Relaxed structures from a DFT study of an adlayer of NH2 on Ru(0001)

They can include metastable forms and reference structures, such as a clean host or a free molecule. Learned potentials proposed many of the starting structures, and made any amorphous part.

A slab (H16N8Ru64), relaxed in rev-vdW-DF2 with the first 32 atoms held:
88
Lattice="10.8425 0 0 -5.4212 9.3898 0 0 0 22.5" pbc="T T F"
Ru 0 1.565 6
Ru 2.711 1.565 6
Ru 5.421 1.565 6
Ru 8.132 1.565 6
Ru -1.355 3.912 6
Ru 1.355 3.912 6
Ru 4.066 3.912 6
Ru 6.777 3.912 6
Ru -2.711 6.26 6
Ru 0 6.26 6
Ru 2.711 6.26 6
Ru 5.421 6.26 6
Ru -4.066 8.607 6
Ru -1.355 8.607 6
Ru 1.355 8.607 6
Ru 4.066 8.607 6
Ru 1.355 0.783 8.138
Ru 4.066 0.783 8.138
Ru 6.777 0.783 8.138
Ru 9.487 0.783 8.138
Ru 0 3.13 8.138
Ru 2.711 3.13 8.138
Ru 5.421 3.13 8.138
Ru 8.132 3.13 8.138
Ru -1.355 5.477 8.138
Ru 1.355 5.477 8.138
Ru 4.066 5.477 8.138
Ru 6.777 5.477 8.138
Ru -2.711 7.825 8.138
Ru 0 7.825 8.138
Ru 2.711 7.825 8.138
Ru 5.421 7.825 8.138
Ru 4.075 3.888 10.25
Ru 2.707 6.277 10.246
Ru 5.442 6.27 10.246
Ru 1.349 8.595 10.249
Ru 0.003 1.552 10.256
Ru 2.718 1.57 10.26
Ru 5.429 1.567 10.265
Ru 8.136 1.585 10.302
Ru -1.365 3.908 10.264
Ru 1.356 3.9 10.25
Ru 6.786 3.899 10.27
Ru -2.705 6.233 10.258
Ru -0.002 6.266 10.254
Ru -4.094 8.613 10.275
Ru -1.313 8.612 10.283
Ru 4.078 8.593 10.252
Ru -2.707 7.829 12.238
Ru 6.736 0.677 12.319
Ru 9.525 0.672 12.31
Ru 1.424 0.815 12.348
Ru 3.999 0.82 12.35
Ru -0.086 3.104 12.319
Ru 2.685 3.202 12.338
Ru 1.406 5.425 12.34
Ru 4.068 5.488 12.251
Ru -1.319 5.55 12.327
Ru 6.749 5.553 12.317
Ru 2.71 7.734 12.288
Ru 5.477 3.129 12.361
Ru 8.12 3.107 12.588
Ru -0.001 7.806 12.622
Ru 5.418 7.81 12.621
N 2.71 0.733 14.068
N -1.197 3.081 14.087
N 6.621 3.093 14.098
N 2.059 4.308 14.06
N -0.788 6.504 14.12
N 6.196 6.492 14.115
N 0.776 9.115 14.109
N 4.646 9.12 14.109
H 1.335 3.855 14.63
H -0.041 0.141 14.698
H 5.464 0.137 14.698
H 2.73 1.568 14.662
H -1.22 2.245 14.678
H 6.617 2.258 14.69
H -1.231 3.923 14.672
H 6.638 3.934 14.682
H 2.774 4.713 14.671
H -0.036 6.112 14.699
H 5.454 6.085 14.698
H -3.951 6.912 14.741
H -1.496 6.913 14.739
H 1.483 8.68 14.712
H 3.943 8.68 14.711
H -2.708 9.29 14.668

A slab (H16N8Ru64), relaxed in rev-vdW-DF2 with the first 32 atoms held:
88
Lattice="10.8425 0 0 -5.4212 9.3898 0 0 0 22.5" pbc="T T F"
Ru 0 1.565 6
Ru 2.711 1.565 6
Ru 5.421 1.565 6
Ru 8.132 1.565 6
Ru -1.355 3.912 6
Ru 1.355 3.912 6
Ru 4.066 3.912 6
Ru 6.777 3.912 6
Ru -2.711 6.26 6
Ru 0 6.26 6
Ru 2.711 6.26 6
Ru 5.421 6.26 6
Ru -4.066 8.607 6
Ru -1.355 8.607 6
Ru 1.355 8.607 6
Ru 4.066 8.607 6
Ru 1.355 0.783 8.138
Ru 4.066 0.783 8.138
Ru 6.777 0.783 8.138
Ru 9.487 0.783 8.138
Ru 0 3.13 8.138
Ru 2.711 3.13 8.138
Ru 5.421 3.13 8.138
Ru 8.132 3.13 8.138
Ru -1.355 5.477 8.138
Ru 1.355 5.477 8.138
Ru 4.066 5.477 8.138
Ru 6.777 5.477 8.138
Ru -2.711 7.825 8.138
Ru 0 7.825 8.138
Ru 2.711 7.825 8.138
Ru 5.421 7.825 8.138
Ru 8.151 1.563 10.242
Ru -1.338 3.899 10.239
Ru 2.719 1.531 10.265
Ru 0.009 1.571 10.263
Ru 5.408 1.557 10.258
Ru 1.339 3.907 10.28
Ru 4.079 3.914 10.253
Ru 6.785 3.901 10.251
Ru 0.004 6.241 10.258
Ru -2.699 6.281 10.297
Ru 2.707 6.264 10.26
Ru 5.438 6.258 10.257
Ru -4.047 8.601 10.26
Ru -1.361 8.604 10.279
Ru 1.36 8.588 10.266
Ru 4.071 8.594 10.253
Ru 9.433 0.717 12.346
Ru 1.336 0.84 12.323
Ru 6.703 0.808 12.322
Ru 2.759 3.107 12.258
Ru 8.142 3.062 12.266
Ru 5.445 3.199 12.334
Ru -1.311 5.348 12.305
Ru 6.765 5.38 12.326
Ru 4.004 5.504 12.326
Ru -0.064 7.771 12.336
Ru 5.504 7.806 12.319
Ru 2.749 7.892 12.348
Ru 4.13 0.841 12.404
Ru 1.439 5.497 12.357
Ru 0.028 3.097 12.614
Ru -2.704 7.776 12.579
N 5.511 0.856 14.075
N 0.821 1.801 14.111
N 6.1 4.288 14.064
N -0.779 4.389 14.101
N 2.733 5.411 14.062
N -1.229 7.629 14.086
N -4.226 7.778 14.085
N 3.366 8.997 14.072
H 5.546 1.711 14.634
H 2.745 4.569 14.649
H -1.263 6.761 14.627
H 4.1 8.565 14.642
H 5.62 0.039 14.685
H 8.072 0.023 14.673
H 0.074 1.433 14.711
H 1.572 2.175 14.701
H -1.485 3.946 14.699
H 6.813 3.855 14.661
H 5.375 4.707 14.655
H -0.044 4.79 14.697
H 2.721 6.24 14.664
H 6.625 6.944 14.682
H -1.334 8.43 14.716
H -4.184 8.622 14.666

A slab (H20N10Ru64), relaxed in rev-vdW-DF2 with the first 32 atoms held:
94
Lattice="10.8425 0 0 -5.4212 9.3898 0 0 0 22.5" pbc="T T F"
Ru 0 1.565 6
Ru 2.711 1.565 6
Ru 5.421 1.565 6
Ru 8.132 1.565 6
Ru -1.355 3.912 6
Ru 1.355 3.912 6
Ru 4.066 3.912 6
Ru 6.777 3.912 6
Ru -2.711 6.26 6
Ru 0 6.26 6
Ru 2.711 6.26 6
Ru 5.421 6.26 6
Ru -4.066 8.607 6
Ru -1.355 8.607 6
Ru 1.355 8.607 6
Ru 4.066 8.607 6
Ru 1.355 0.783 8.138
Ru 4.066 0.783 8.138
Ru 6.777 0.783 8.138
Ru 9.487 0.783 8.138
Ru 0 3.13 8.138
Ru 2.711 3.13 8.138
Ru 5.421 3.13 8.138
Ru 8.132 3.13 8.138
Ru -1.355 5.477 8.138
Ru 1.355 5.477 8.138
Ru 4.066 5.477 8.138
Ru 6.777 5.477 8.138
Ru -2.711 7.825 8.138
Ru 0 7.825 8.138
Ru 2.711 7.825 8.138
Ru 5.421 7.825 8.138
Ru 5.428 1.541 10.246
Ru 0.014 1.566 10.249
Ru -1.373 3.913 10.235
Ru 2.709 6.25 10.249
Ru -4.075 8.609 10.244
Ru 2.718 1.572 10.256
Ru 8.126 1.576 10.298
Ru 1.375 3.906 10.257
Ru 4.054 3.88 10.286
Ru 6.798 3.905 10.26
Ru -2.717 6.245 10.258
Ru 0.01 6.269 10.25
Ru 5.431 6.274 10.262
Ru -1.327 8.589 10.293
Ru 1.352 8.584 10.252
Ru 4.072 8.59 10.252
Ru 6.739 0.658 12.303
Ru 1.269 0.826 12.319
Ru 4.002 0.841 12.313
Ru 9.56 0.801 12.321
Ru 5.52 3.063 12.286
Ru -0.11 3.177 12.287
Ru 1.426 5.407 12.314
Ru 4.151 5.447 12.306
Ru 6.721 5.466 12.339
Ru -1.326 5.57 12.298
Ru -2.807 7.834 12.286
Ru 2.787 7.788 12.297
Ru 2.721 3.123 12.61
Ru 8.121 3.117 12.564
Ru 0.004 7.806 12.584
Ru 5.416 7.826 12.595
N 0.079 0.879 14.077
N 3.476 1.799 14.108
N 6.675 2.861 14.083
N -1.269 3.353 14.087
N 1.967 4.448 14.104
N 5.333 5.333 14.066
N -0.775 6.527 14.091
N -3.826 7.777 14.095
N 3.819 7.845 14.094
N 0.729 9.11 14.099
H 0.162 1.756 14.597
H 6.759 1.969 14.581
H -1.357 4.251 14.571
H 5.22 4.477 14.613
H 3.738 8.714 14.634
H 0.11 0.092 14.732
H 5.396 0.1 14.681
H 2.731 1.425 14.705
H 4.216 2.198 14.697
H 6.803 3.638 14.741
H 1.226 4.031 14.678
H 2.7 4.822 14.716
H -0.018 6.142 14.667
H 5.314 6.144 14.691
H -3.727 6.922 14.654
H -1.468 6.987 14.688
H 3.705 7.041 14.72
H -3.709 8.596 14.699
H 1.427 8.648 14.688
H -1.41 2.589 14.758

A slab (H20N10Ru64), relaxed in rev-vdW-DF2 with the first 32 atoms held:
94
Lattice="10.8425 0 0 -5.4212 9.3898 0 0 0 22.5" pbc="T T F"
Ru 0 1.565 6
Ru 2.711 1.565 6
Ru 5.421 1.565 6
Ru 8.132 1.565 6
Ru -1.355 3.912 6
Ru 1.355 3.912 6
Ru 4.066 3.912 6
Ru 6.777 3.912 6
Ru -2.711 6.26 6
Ru 0 6.26 6
Ru 2.711 6.26 6
Ru 5.421 6.26 6
Ru -4.066 8.607 6
Ru -1.355 8.607 6
Ru 1.355 8.607 6
Ru 4.066 8.607 6
Ru 1.355 0.783 8.138
Ru 4.066 0.783 8.138
Ru 6.777 0.783 8.138
Ru 9.487 0.783 8.138
Ru 0 3.13 8.138
Ru 2.711 3.13 8.138
Ru 5.421 3.13 8.138
Ru 8.132 3.13 8.138
Ru -1.355 5.477 8.138
Ru 1.355 5.477 8.138
Ru 4.066 5.477 8.138
Ru 6.777 5.477 8.138
Ru -2.711 7.825 8.138
Ru 0 7.825 8.138
Ru 2.711 7.825 8.138
Ru 5.421 7.825 8.138
Ru 8.136 1.578 10.248
Ru 5.431 6.247 10.23
Ru -4.026 8.618 10.225
Ru 1.366 8.617 10.246
Ru 4.065 8.613 10.233
Ru 0.027 1.587 10.266
Ru 2.682 1.554 10.279
Ru 5.452 1.558 10.256
Ru -1.333 3.924 10.274
Ru 1.339 3.905 10.301
Ru 4.07 3.94 10.254
Ru 6.788 3.909 10.254
Ru -0.015 6.234 10.303
Ru -2.681 6.258 10.27
Ru 2.722 6.252 10.253
Ru -1.366 8.575 10.279
Ru 4.08 0.77 12.241
Ru 5.436 7.833 12.214
Ru 9.484 0.71 12.299
Ru 2.803 3.13 12.318
Ru 5.355 3.118 12.302
Ru 8.067 3.069 12.311
Ru 1.473 5.519 12.33
Ru 6.695 5.462 12.294
Ru 0.079 7.897 12.312
Ru 2.809 7.9 12.31
Ru 1.391 0.812 12.511
Ru 0.046 3.155 12.536
Ru -1.309 5.502 12.527
Ru -2.659 7.829 12.516
Ru 6.744 0.818 12.602
Ru 4.09 5.557 12.614
N -3.482 8.939 14.049
N 0.711 1.96 14.077
N 7.472 2.168 14.102
N 4.09 2.874 14.053
N -0.665 4.309 14.077
N 2.558 5.58 14.118
N 5.645 5.559 14.107
N -2 6.666 14.076
N 0.519 8.889 14.102
N 3.592 8.908 14.073
H -0.019 1.515 14.647
H 4.114 1.985 14.569
H -1.417 3.891 14.635
H -2.739 6.235 14.641
H 4.338 8.423 14.587
H -4.252 8.511 14.585
H 8.202 1.783 14.714
H 1.432 2.357 14.691
H 6.734 2.58 14.682
H 0.038 4.729 14.695
H 5.668 4.737 14.722
H 2.527 4.766 14.744
H 2.561 6.434 14.684
H 5.679 6.393 14.705
H -1.273 7.06 14.685
H 1.226 8.475 14.722
H -2.819 9.32 14.737
H -0.233 9.267 14.691
H 4.094 3.631 14.75
H 2.942 9.287 14.775

A slab (H20N10Ru64), relaxed in rev-vdW-DF2 with the first 32 atoms held:
94
Lattice="10.8425 0 0 -5.4212 9.3898 0 0 0 22.5" pbc="T T F"
Ru 0 1.565 6
Ru 2.711 1.565 6
Ru 5.421 1.565 6
Ru 8.132 1.565 6
Ru -1.355 3.912 6
Ru 1.355 3.912 6
Ru 4.066 3.912 6
Ru 6.777 3.912 6
Ru -2.711 6.26 6
Ru 0 6.26 6
Ru 2.711 6.26 6
Ru 5.421 6.26 6
Ru -4.066 8.607 6
Ru -1.355 8.607 6
Ru 1.355 8.607 6
Ru 4.066 8.607 6
Ru 1.355 0.783 8.138
Ru 4.066 0.783 8.138
Ru 6.777 0.783 8.138
Ru 9.487 0.783 8.138
Ru 0 3.13 8.138
Ru 2.711 3.13 8.138
Ru 5.421 3.13 8.138
Ru 8.132 3.13 8.138
Ru -1.355 5.477 8.138
Ru 1.355 5.477 8.138
Ru 4.066 5.477 8.138
Ru 6.777 5.477 8.138
Ru -2.711 7.825 8.138
Ru 0 7.825 8.138
Ru 2.711 7.825 8.138
Ru 5.421 7.825 8.138
Ru 0.013 1.56 10.244
Ru -1.368 3.915 10.24
Ru 1.375 3.894 10.243
Ru 5.439 6.245 10.232
Ru 0.015 6.277 10.239
Ru 2.702 6.263 10.237
Ru 4.05 8.601 10.247
Ru 2.73 1.572 10.263
Ru 5.424 1.588 10.286
Ru 8.13 1.583 10.305
Ru 4.057 3.87 10.262
Ru 6.78 3.886 10.303
Ru -2.697 6.259 10.254
Ru -4.055 8.603 10.256
Ru -1.329 8.601 10.314
Ru 1.348 8.598 10.262
Ru 4.113 5.411 12.247
Ru 6.737 0.691 12.316
Ru 1.274 0.766 12.308
Ru 3.996 0.849 12.339
Ru 9.557 0.77 12.322
Ru -0.08 3.143 12.271
Ru 1.418 5.398 12.286
Ru -1.281 5.567 12.289
Ru 6.841 5.572 12.308
Ru -2.772 7.804 12.344
Ru 2.772 7.763 12.315
Ru 5.325 7.79 12.28
Ru 2.636 3.072 12.617
Ru 8.172 3.119 12.578
Ru 5.522 3.189 12.579
Ru 0.027 7.822 12.583
N 4.758 4.572 14.044
N 4.016 7.663 14.045
N 0.128 0.728 14.067
N 3.387 1.738 14.136
N 6.844 2.815 14.138
N -1.184 3.29 14.081
N 1.831 4.431 14.091
N -0.642 6.504 14.099
N -3.567 6.701 14.066
N 0.741 9.12 14.105
H 0.27 1.569 14.634
H 6.893 1.904 14.605
H 1.05 4.031 14.621
H -1.248 4.183 14.582
H 5.506 5.033 14.576
H 0.157 6.132 14.623
H 3.967 6.813 14.614
H 6.503 7.092 14.614
H 3.94 8.495 14.641
H 5.411 0.109 14.694
H 2.659 1.259 14.674
H -1.308 2.514 14.74
H 4.121 4.099 14.696
H 2.487 4.879 14.739
H -2.89 6.266 14.7
H -1.249 7.032 14.736
H 1.442 8.656 14.691
H -5.157 9.29 14.652
H 4.097 2.105 14.78
H 6.874 3.56 14.845

A slab (H20N10Ru64), relaxed in rev-vdW-DF2 with the first 32 atoms held:
94
Lattice="10.8425 0 0 -5.4212 9.3898 0 0 0 22.5" pbc="T T F"
Ru 0 1.565 6
Ru 2.711 1.565 6
Ru 5.421 1.565 6
Ru 8.132 1.565 6
Ru -1.355 3.912 6
Ru 1.355 3.912 6
Ru 4.066 3.912 6
Ru 6.777 3.912 6
Ru -2.711 6.26 6
Ru 0 6.26 6
Ru 2.711 6.26 6
Ru 5.421 6.26 6
Ru -4.066 8.607 6
Ru -1.355 8.607 6
Ru 1.355 8.607 6
Ru 4.066 8.607 6
Ru 1.355 0.783 8.138
Ru 4.066 0.783 8.138
Ru 6.777 0.783 8.138
Ru 9.487 0.783 8.138
Ru 0 3.13 8.138
Ru 2.711 3.13 8.138
Ru 5.421 3.13 8.138
Ru 8.132 3.13 8.138
Ru -1.355 5.477 8.138
Ru 1.355 5.477 8.138
Ru 4.066 5.477 8.138
Ru 6.777 5.477 8.138
Ru -2.711 7.825 8.138
Ru 0 7.825 8.138
Ru 2.711 7.825 8.138
Ru 5.421 7.825 8.138
Ru 0.017 1.558 10.25
Ru -1.373 3.914 10.236
Ru 6.79 3.899 10.244
Ru -2.704 6.251 10.246
Ru 0.014 6.273 10.249
Ru -4.078 8.608 10.242
Ru 5.434 1.548 10.251
Ru 2.718 1.571 10.258
Ru 8.132 1.577 10.3
Ru 1.372 3.904 10.252
Ru 4.051 3.884 10.291
Ru 2.72 6.249 10.256
Ru 5.42 6.267 10.275
Ru -1.321 8.594 10.296
Ru 1.352 8.588 10.256
Ru 4.072 8.585 10.253
Ru 6.746 0.671 12.315
Ru 1.271 0.812 12.323
Ru 4.01 0.849 12.314
Ru 9.565 0.79 12.324
Ru 5.522 3.093 12.29
Ru -0.113 3.167 12.281
Ru 1.419 5.4 12.307
Ru 6.815 5.476 12.262
Ru -1.325 5.578 12.301
Ru -2.803 7.835 12.282
Ru 2.788 7.789 12.303
Ru 4.147 5.416 12.356
Ru 2.7 3.111 12.611
Ru 8.124 3.153 12.582
Ru 0.015 7.819 12.59
Ru 5.41 7.771 12.6
N 0.104 0.854 14.082
N 3.474 1.794 14.108
N 6.635 3.03 14.085
N -1.255 3.328 14.095
N 1.874 4.421 14.08
N -0.758 6.529 14.091
N -3.85 7.65 14.084
N 3.832 7.852 14.073
N 0.739 9.133 14.103
N 4.495 5.258 14.43
H 0.197 1.727 14.606
H 6.715 2.169 14.637
H 1.119 4.013 14.638
H -1.331 4.219 14.595
H -3.729 6.783 14.624
H 3.777 8.717 14.621
H 0.128 0.066 14.737
H 5.412 0.129 14.688
H 2.737 1.395 14.697
H 4.209 2.186 14.707
H 6.652 3.839 14.716
H 4.642 4.291 14.729
H 2.612 4.839 14.671
H -0.001 6.137 14.661
H -1.444 6.994 14.692
H 3.776 7.01 14.666
H -3.791 8.439 14.738
H 1.444 8.679 14.691
H -1.395 2.554 14.755
H 5.308 5.788 14.766

A slab (H24N12Ru64), relaxed in rev-vdW-DF2 with the first 32 atoms held:
100
Lattice="10.8425 0 0 -5.4212 9.3898 0 0 0 22.5" pbc="T T F"
Ru 0 1.565 6
Ru 2.711 1.565 6
Ru 5.421 1.565 6
Ru 8.132 1.565 6
Ru -1.355 3.912 6
Ru 1.355 3.912 6
Ru 4.066 3.912 6
Ru 6.777 3.912 6
Ru -2.711 6.26 6
Ru 0 6.26 6
Ru 2.711 6.26 6
Ru 5.421 6.26 6
Ru -4.066 8.607 6
Ru -1.355 8.607 6
Ru 1.355 8.607 6
Ru 4.066 8.607 6
Ru 1.355 0.783 8.138
Ru 4.066 0.783 8.138
Ru 6.777 0.783 8.138
Ru 9.487 0.783 8.138
Ru 0 3.13 8.138
Ru 2.711 3.13 8.138
Ru 5.421 3.13 8.138
Ru 8.132 3.13 8.138
Ru -1.355 5.477 8.138
Ru 1.355 5.477 8.138
Ru 4.066 5.477 8.138
Ru 6.777 5.477 8.138
Ru -2.711 7.825 8.138
Ru 0 7.825 8.138
Ru 2.711 7.825 8.138
Ru 5.421 7.825 8.138
Ru 8.143 1.569 10.234
Ru -2.709 6.261 10.235
Ru 1.363 8.596 10.246
Ru 4.097 8.59 10.248
Ru 0.005 1.568 10.253
Ru 2.709 1.575 10.263
Ru 5.415 1.571 10.285
Ru -1.333 3.894 10.26
Ru 1.32 3.92 10.263
Ru 4.062 3.897 10.252
Ru 6.754 3.902 10.257
Ru 0.01 6.267 10.276
Ru 2.713 6.271 10.265
Ru 5.418 6.267 10.262
Ru -4.076 8.583 10.264
Ru -1.323 8.614 10.271
Ru 1.357 0.722 12.302
Ru 6.783 0.719 12.285
Ru 9.488 0.829 12.297
Ru 2.565 3.108 12.293
Ru 8.022 3.118 12.271
Ru -1.347 5.419 12.283
Ru 4.047 5.408 12.313
Ru 6.787 5.534 12.298
Ru -2.597 7.793 12.277
Ru 2.843 7.827 12.298
Ru 4.019 0.864 12.375
Ru 1.402 5.566 12.382
Ru 5.45 3.174 12.576
Ru -0.025 7.874 12.569
Ru -0.077 3.133 12.829
Ru 5.489 7.821 12.848
N 0.945 9.083 14.038
N 9.78 1.765 14.132
N 1.564 3.039 14.131
N 6.939 2.975 14.086
N 4.414 4.285 14.069
N -0.94 4.586 14.12
N 6.42 6.388 14.143
N -1.509 7.637 14.066
N 3.842 7.87 14.156
N -4.383 9.189 14.151
N 3.991 0.992 14.481
H 3.621 3.794 14.493
N 1.512 5.752 14.486
H 5.617 0.08 14.644
H 6.906 2.107 14.633
H 8.968 2.18 14.597
H -1.461 6.767 14.605
H -3.578 8.748 14.606
H 1.706 8.659 14.572
H 1.599 2.191 14.703
H 6.921 3.785 14.719
H 1.518 3.894 14.718
H -1.692 4.207 14.7
H -0.165 4.991 14.683
H -3.633 6.772 14.669
H -1.432 8.481 14.663
H 3.808 8.737 14.706
H 3.035 1.018 14.849
H 4.424 1.865 14.801
H 5.076 4.511 14.822
H 2.484 5.665 14.805
H 5.717 6.059 14.813
H 1.2 6.678 14.799
H 3.765 7.067 14.79
H 0.383 0.07 14.893
H -0.389 1.506 14.861

A slab (H24N12Ru64), relaxed in rev-vdW-DF2 with the first 32 atoms held:
100
Lattice="10.8425 0 0 -5.4212 9.3898 0 0 0 22.5" pbc="T T F"
Ru 0 1.565 6
Ru 2.711 1.565 6
Ru 5.421 1.565 6
Ru 8.132 1.565 6
Ru -1.355 3.912 6
Ru 1.355 3.912 6
Ru 4.066 3.912 6
Ru 6.777 3.912 6
Ru -2.711 6.26 6
Ru 0 6.26 6
Ru 2.711 6.26 6
Ru 5.421 6.26 6
Ru -4.066 8.607 6
Ru -1.355 8.607 6
Ru 1.355 8.607 6
Ru 4.066 8.607 6
Ru 1.355 0.783 8.138
Ru 4.066 0.783 8.138
Ru 6.777 0.783 8.138
Ru 9.487 0.783 8.138
Ru 0 3.13 8.138
Ru 2.711 3.13 8.138
Ru 5.421 3.13 8.138
Ru 8.132 3.13 8.138
Ru -1.355 5.477 8.138
Ru 1.355 5.477 8.138
Ru 4.066 5.477 8.138
Ru 6.777 5.477 8.138
Ru -2.711 7.825 8.138
Ru 0 7.825 8.138
Ru 2.711 7.825 8.138
Ru 5.421 7.825 8.138
Ru 8.137 1.574 10.229
Ru 4.063 3.9 10.244
Ru -4.065 8.592 10.243
Ru 1.353 8.598 10.234
Ru 0.006 1.569 10.257
Ru 2.711 1.58 10.261
Ru 5.414 1.57 10.28
Ru -1.337 3.89 10.258
Ru 1.321 3.915 10.268
Ru 6.749 3.918 10.273
Ru -2.718 6.257 10.251
Ru 0.008 6.264 10.279
Ru 2.697 6.259 10.253
Ru 5.429 6.267 10.289
Ru -1.328 8.611 10.27
Ru 4.086 8.591 10.256
Ru 1.364 0.709 12.298
Ru 6.776 0.713 12.275
Ru 9.471 0.837 12.292
Ru 2.581 3.107 12.301
Ru 8.018 3.094 12.28
Ru -1.346 5.399 12.286
Ru 4.057 5.403 12.292
Ru -2.609 7.79 12.279
Ru 2.799 7.816 12.276
Ru 4.015 0.861 12.377
Ru 6.815 5.545 12.379
Ru 1.393 5.55 12.386
Ru 5.443 3.174 12.566
Ru -0.038 7.869 12.558
Ru 5.375 7.867 12.571
Ru -0.07 3.105 12.836
N 4.468 4.36 14.045
N 0.956 9.06 14.024
N 9.822 1.713 14.137
N 6.926 2.901 14.061
N 1.581 3.02 14.129
N -0.942 4.549 14.122
N -1.488 7.639 14.054
N 3.903 7.738 14.072
N -4.399 8.968 14.056
N 3.98 0.981 14.473
N 1.492 5.743 14.481
N 6.851 5.667 14.476
H -3.611 8.469 14.482
H 5.633 0.072 14.629
H 6.883 2.033 14.605
H 9.03 2.115 14.647
H 3.718 3.899 14.566
H -1.441 6.775 14.597
H 1.716 8.636 14.562
H 1.64 2.176 14.706
H 6.869 3.747 14.659
H 1.534 3.876 14.713
H -1.692 4.154 14.697
H 5.21 4.731 14.666
H -0.171 4.952 14.693
H 3.895 6.895 14.654
H -1.418 8.477 14.659
H 3.902 8.568 14.678
H 3.028 0.897 14.846
H -0.331 1.385 14.822
H 4.336 1.879 14.817
H 2.458 5.685 14.818
H -3.041 5.775 14.842
H 6.349 6.502 14.801
H 1.15 6.656 14.8
H -5.054 9.205 14.812

A slab (H24N12Ru64), relaxed in rev-vdW-DF2 with the first 32 atoms held:
100
Lattice="10.8425 0 0 -5.4212 9.3898 0 0 0 22.5" pbc="T T F"
Ru 0 1.565 6
Ru 2.711 1.565 6
Ru 5.421 1.565 6
Ru 8.132 1.565 6
Ru -1.355 3.912 6
Ru 1.355 3.912 6
Ru 4.066 3.912 6
Ru 6.777 3.912 6
Ru -2.711 6.26 6
Ru 0 6.26 6
Ru 2.711 6.26 6
Ru 5.421 6.26 6
Ru -4.066 8.607 6
Ru -1.355 8.607 6
Ru 1.355 8.607 6
Ru 4.066 8.607 6
Ru 1.355 0.783 8.138
Ru 4.066 0.783 8.138
Ru 6.777 0.783 8.138
Ru 9.487 0.783 8.138
Ru 0 3.13 8.138
Ru 2.711 3.13 8.138
Ru 5.421 3.13 8.138
Ru 8.132 3.13 8.138
Ru -1.355 5.477 8.138
Ru 1.355 5.477 8.138
Ru 4.066 5.477 8.138
Ru 6.777 5.477 8.138
Ru -2.711 7.825 8.138
Ru 0 7.825 8.138
Ru 2.711 7.825 8.138
Ru 5.421 7.825 8.138
Ru 2.726 1.569 10.248
Ru 8.148 1.569 10.248
Ru -1.349 3.9 10.234
Ru 4.072 3.9 10.234
Ru -2.719 6.262 10.248
Ru 2.702 6.262 10.248
Ru -4.063 8.595 10.234
Ru 1.359 8.595 10.234
Ru -0.005 1.568 10.282
Ru 5.416 1.568 10.282
Ru 1.335 3.915 10.274
Ru 6.756 3.915 10.274
Ru 0.009 6.264 10.282
Ru 5.43 6.264 10.283
Ru -1.329 8.607 10.273
Ru 4.092 8.607 10.273
Ru 1.353 0.699 12.277
Ru 6.775 0.699 12.277
Ru 2.618 3.094 12.286
Ru 8.039 3.094 12.286
Ru -1.359 5.391 12.281
Ru 4.062 5.391 12.281
Ru -2.615 7.79 12.29
Ru 2.806 7.79 12.29
Ru 4.026 0.846 12.381
Ru 9.448 0.846 12.381
Ru 1.396 5.543 12.38
Ru 6.818 5.543 12.38
Ru 0.04 3.162 12.558
Ru 5.461 3.162 12.557
Ru -0.035 7.857 12.554
Ru 5.386 7.857 12.554
N 1.494 2.911 14.049
N 6.915 2.911 14.049
N -0.964 4.331 14.028
N 4.457 4.33 14.028
N -1.486 7.605 14.049
N 3.935 7.605 14.049
N -4.458 9.028 14.027
N 0.963 9.028 14.027
N 3.992 0.965 14.47
N 9.413 0.965 14.47
N 1.426 5.664 14.469
N 6.847 5.664 14.469
H 0.221 0.027 14.642
H 5.642 0.027 14.641
H 1.477 2.049 14.6
H 6.896 2.049 14.6
H -1.709 3.869 14.559
H 3.712 3.869 14.558
H -0.224 4.72 14.644
H 5.198 4.72 14.644
H -1.464 6.742 14.598
H 3.958 6.743 14.599
H -3.714 8.567 14.559
H 1.708 8.568 14.558
H 1.436 3.751 14.656
H 6.856 3.75 14.655
H -1.43 8.444 14.655
H 3.991 8.445 14.655
H 3.039 0.948 14.849
H 8.46 0.95 14.848
H -1.014 1.838 14.814
H 4.405 1.839 14.815
H -3.042 5.656 14.845
H 2.38 5.656 14.844
H 1.007 6.535 14.812
H 6.427 6.535 14.812
